Relaxed structures: Fm-3m LiCl(100) on P42/nmc HfO2(001)

1 cell of LiCl(100) on 1 of HfO2(001), with [01-1] along [100]; the film is strained by −0.8% and −0.8% in the plane and +0.8% along its normal. The learned potential PET-MAD placed the film on the substrate, for up to three pairs of terminations. DFT then relaxed up to 6 Å on each side of the interface, with the rest of the substrate held and the rest of the film rigid, and the same atoms of each slab alone.

The interface (8 Cl, 7 Hf, 8 Li and 14 O atoms), relaxed in r2SCAN+rVV10:
37
Lattice="3.5642 0 0 0 3.5642 0 0 0 50.4" pbc="T T F"
O 1.755 0.008 6.546
Hf 1.76 1.789 7.491
O 3.543 1.791 8.424
O 1.761 0.007 9.156
Hf 3.541 0.001 10.129
O 3.56 1.783 11.127
O 1.784 0 11.725
Hf 1.782 1.782 12.739
O 0 1.782 13.777
O 1.782 0 14.276
Hf 0 0 15.315
O 0 1.782 16.353
O 1.782 0 16.853
Hf 1.782 1.782 17.891
O 0 1.777 18.904
O 1.773 3.558 19.493
Hf 0.004 3.559 20.495
O 3.438 1.777 21.466
O 1.595 3.559 22.199
Hf 1.553 1.777 23.137
O 3.345 1.788 24.048
Cl 1.563 0.014 25.872
Li 3.344 1.795 25.947
Li 1.563 0.02 28.462
Cl 3.345 1.801 28.467
Cl 1.563 0.019 31.019
Li 3.345 1.802 31.019
Li 1.563 0.019 33.58
Cl 3.345 1.802 33.58
Cl 1.563 0.019 36.141
Li 3.345 1.802 36.141
Li 1.563 0.019 38.702
Cl 3.345 1.802 38.702
Cl 1.563 0.017 41.235
Li 3.353 1.807 41.301
Li 1.565 0.022 43.675
Cl 3.348 1.799 43.853

The strained slab of Fm-3m LiCl(100) alone (8 Cl and 8 Li atoms), relaxed in r2SCAN+rVV10:
16
Lattice="3.5642 0 0 0 3.5642 0 0 0 32" pbc="T T F"
Cl 1.566 0.018 7.008
Li 3.342 1.803 7.189
Li 1.565 0.019 9.556
Cl 3.347 1.802 9.625
Cl 1.565 0.022 12.158
Li 3.347 1.804 12.158
Li 1.565 0.022 14.719
Cl 3.347 1.804 14.719
Cl 1.565 0.022 17.28
Li 3.347 1.804 17.28
Li 1.565 0.022 19.841
Cl 3.347 1.804 19.841
Cl 1.565 0.02 22.374
Li 3.354 1.81 22.441
Li 1.567 0.025 24.814
Cl 3.349 1.802 24.992
